Relaxed structures: R-3 SbI3(0001) on R-3m Ge4As2Te7(0001)

1 cell of SbI3(0001) on 3 of Ge4As2Te7(0001), with [11-20] along [10-10]; the film is strained by −3.5% and −3.5% in the plane and +2.5% along its normal. The learned potential PET-MAD placed the film on the substrate, for up to three pairs of terminations. DFT then relaxed up to 6 Å on each side of the interface, with the rest of the substrate held and the rest of the film rigid, and the same atoms of each slab alone.

The interface (6 As, 12 Ge, 18 I, 6 Sb and 21 Te atoms), relaxed in r2SCAN+rVV10:
63
Lattice="0 7.1746 0 -6.2134 -3.5873 0 0 0 56" pbc="T T F"
Te -6.212 -3.586 7.246
Te -4.141 0.001 7.246
Te -2.07 3.588 7.246
As -6.213 -1.195 8.783
As -2.07 -1.196 8.783
As -4.141 2.392 8.783
Te -4.138 -2.39 10.618
Te -6.209 1.198 10.618
Te -2.067 1.198 10.618
Ge -4.142 0 12.283
Ge 0 0 12.283
Ge -2.071 3.587 12.283
Te -2.071 -1.196 14.079
Te -4.142 2.392 14.079
Te 0 2.392 14.079
Ge -4.142 -2.392 15.791
Ge -2.071 1.196 15.791
Ge 0 4.783 15.791
Te -4.142 0 17.552
Te 0 0 17.552
Te -2.071 3.587 17.552
Ge -2.071 -1.196 19.312
Ge -4.142 2.392 19.312
Ge 0 2.392 19.312
Te -4.142 -2.392 21.025
Te -2.071 1.196 21.025
Te 0 4.783 21.025
Ge -4.142 0 22.821
Ge 0 0 22.821
Ge -2.071 3.587 22.821
Te -2.073 -1.194 24.497
Te -4.144 2.393 24.511
Te -0.002 2.393 24.498
As -6.208 1.201 26.349
As -2.084 1.202 26.35
As -4.146 4.773 26.349
Te -4.145 0.013 27.865
Te -6.207 3.584 27.864
Te -2.083 3.584 27.866
I -6.195 1.228 31.171
I -2.112 1.224 31.171
I -4.146 4.761 31.172
Sb -2.08 -1.181 32.974
Sb -0.009 2.404 32.996
I -6.204 -3.579 34.812
I -4.157 0.035 34.808
I -2.096 3.586 34.808
I -4.174 -2.38 38.206
I -2.079 1.222 38.21
I -0.007 4.784 38.202
Sb -4.158 2.404 40.002
Sb -2.083 -1.188 40.062
I -4.163 -0.003 41.854
I -0.022 0.022 41.86
I -2.074 3.599 41.859
I -4.132 -2.357 45.212
I -2.077 1.18 45.211
I -0.047 4.801 45.211
Sb -4.153 2.403 47.033
Sb -0.013 2.404 47.011
I -4.126 0.004 48.834
I -0.038 -0.011 48.829
I -2.094 3.633 48.831

The strained slab of R-3 SbI3(0001) alone (18 I and 6 Sb atoms), relaxed in r2SCAN+rVV10:
24
Lattice="0 7.1746 0 -6.2134 -3.5873 0 0 0 30.72" pbc="T T F"
I -6.202 1.224 6.562
I -2.118 1.214 6.556
I -4.153 4.756 6.561
Sb -2.09 -1.186 8.354
Sb -0.017 2.397 8.382
I -4.17 0.036 10.18
I -6.207 3.587 10.183
I -2.114 3.575 10.175
I -4.18 -2.382 13.537
I -2.084 1.22 13.541
I -0.013 4.783 13.533
Sb -4.164 2.403 15.333
Sb -2.089 -1.189 15.393
I -4.169 -0.004 17.185
I -0.028 0.021 17.191
I -2.079 3.598 17.191
I -4.138 -2.358 20.543
I -2.083 1.179 20.542
I -0.053 4.8 20.542
Sb -0.019 2.402 22.342
Sb -4.159 2.402 22.364
I -4.132 0.002 24.165
I -0.044 -0.012 24.16
I -2.1 3.632 24.162
